Relaxed point defects in AcB6 (P-6m2)

Each is one defect in a periodic cell, named by the atoms that it adds and removes. Nearby atoms may have rearranged, and its site needn't be the most stable one. Unless it was free, the lattice is the bulk crystal's, which may come from another functional.

One interstitial H atom (Ac6B36H), relaxed in r2SCAN with the lattice free:
43
Lattice="4.22 7.3093 0 4.22 -7.3093 0 0 0 -8.4582" pbc="T T T"
B 4.25 0.054 -7.613
B 2.236 3.541 -7.613
B 6.262 3.541 -7.613
B 3.367 -4.01 -6.493
B 5.131 -4.01 -6.493
B 2.496 -2.5 -6.493
B 6.003 -2.501 -6.493
B 3.378 -0.972 -6.493
B 5.121 -0.973 -6.493
H 4.249 7.252 -6.373
B 3.378 0.857 -6.25
B 5.121 0.857 -6.25
B 2.496 2.385 -6.25
B 6.003 2.385 -6.25
B 3.367 3.894 -6.25
B 5.131 3.894 -6.25
B 2.237 -3.656 -5.13
B 6.262 -3.656 -5.13
B 4.25 -0.17 -5.13
Ac 4.249 -5.4 -4.266
Ac 1.733 -1.041 -4.266
Ac 6.766 -1.042 -4.266
B 2.232 -3.659 -3.384
B 6.266 -3.659 -3.384
B 4.249 -0.165 -3.384
B 3.374 0.853 -2.259
B 5.125 0.853 -2.259
B 2.491 2.383 -2.259
B 6.008 2.383 -2.259
B 3.366 3.899 -2.259
B 5.133 3.899 -2.259
B 3.366 -4.015 -2.027
B 5.133 -4.015 -2.026
B 2.491 -2.499 -2.026
B 6.008 -2.499 -2.027
B 3.374 -0.969 -2.027
B 5.125 -0.969 -2.026
B 4.249 0.049 -0.901
B 2.232 3.543 -0.901
B 6.266 3.543 -0.901
Ac 1.733 0.926 -0.019
Ac 6.765 0.926 -0.019
Ac 4.249 5.284 -0.019
